Relaxed structures: Fm-3m Au(100) on Pm-3m TlBr(110)

8 cells of Au(100) on 3 of TlBr(110), with [011] along [1-10]; the film is strained by +2.0% and −3.9% in the plane and +1.4% along its normal. The learned potential PET-MAD placed the film on the substrate, for up to three pairs of terminations. DFT then relaxed up to 6 Å on each side of the interface, with the rest of the substrate held and the rest of the film rigid, and the same atoms of each slab alone.

The slab of Pm-3m TlBr(110) alone (21 Br and 21 Tl atoms), relaxed in r2SCAN+rVV10:
42
Lattice="0 5.5893 0 -11.8568 0 0 0 0 30.24" pbc="T T F"
Br -9.898 2.802 6.707
Br -5.946 2.802 6.707
Br -1.994 2.802 6.707
Tl -7.921 5.584 6.701
Tl -3.969 5.584 6.701
Tl -0.016 5.584 6.701
Br -9.891 0.004 9.444
Br -5.939 0.004 9.444
Br -1.987 0.004 9.444
Tl -7.91 2.798 9.452
Tl -3.958 2.798 9.452
Tl -0.005 2.798 9.452
Tl -7.904 0 12.324
Tl -3.952 0 12.324
Tl 0 0 12.324
Br -9.881 2.795 12.324
Br -5.928 2.795 12.324
Br -1.976 2.795 12.324
Br -9.881 0 15.119
Br -5.928 0 15.119
Br -1.976 0 15.119
Tl -7.904 2.795 15.119
Tl -3.952 2.795 15.119
Tl 0 2.795 15.119
Tl -7.904 0 17.913
Tl -3.952 0 17.913
Tl 0 0 17.913
Br -9.881 2.795 17.913
Br -5.928 2.795 17.913
Br -1.976 2.795 17.913
Tl -11.853 2.792 20.78
Tl -7.9 2.792 20.78
Tl -3.948 2.792 20.78
Br -9.875 5.585 20.785
Br -5.923 5.585 20.785
Br -1.971 5.585 20.785
Tl -11.844 5.588 23.418
Tl -7.892 5.588 23.418
Tl -3.939 5.588 23.418
Br -9.872 2.788 23.474
Br -5.919 2.788 23.474
Br -1.967 2.788 23.474
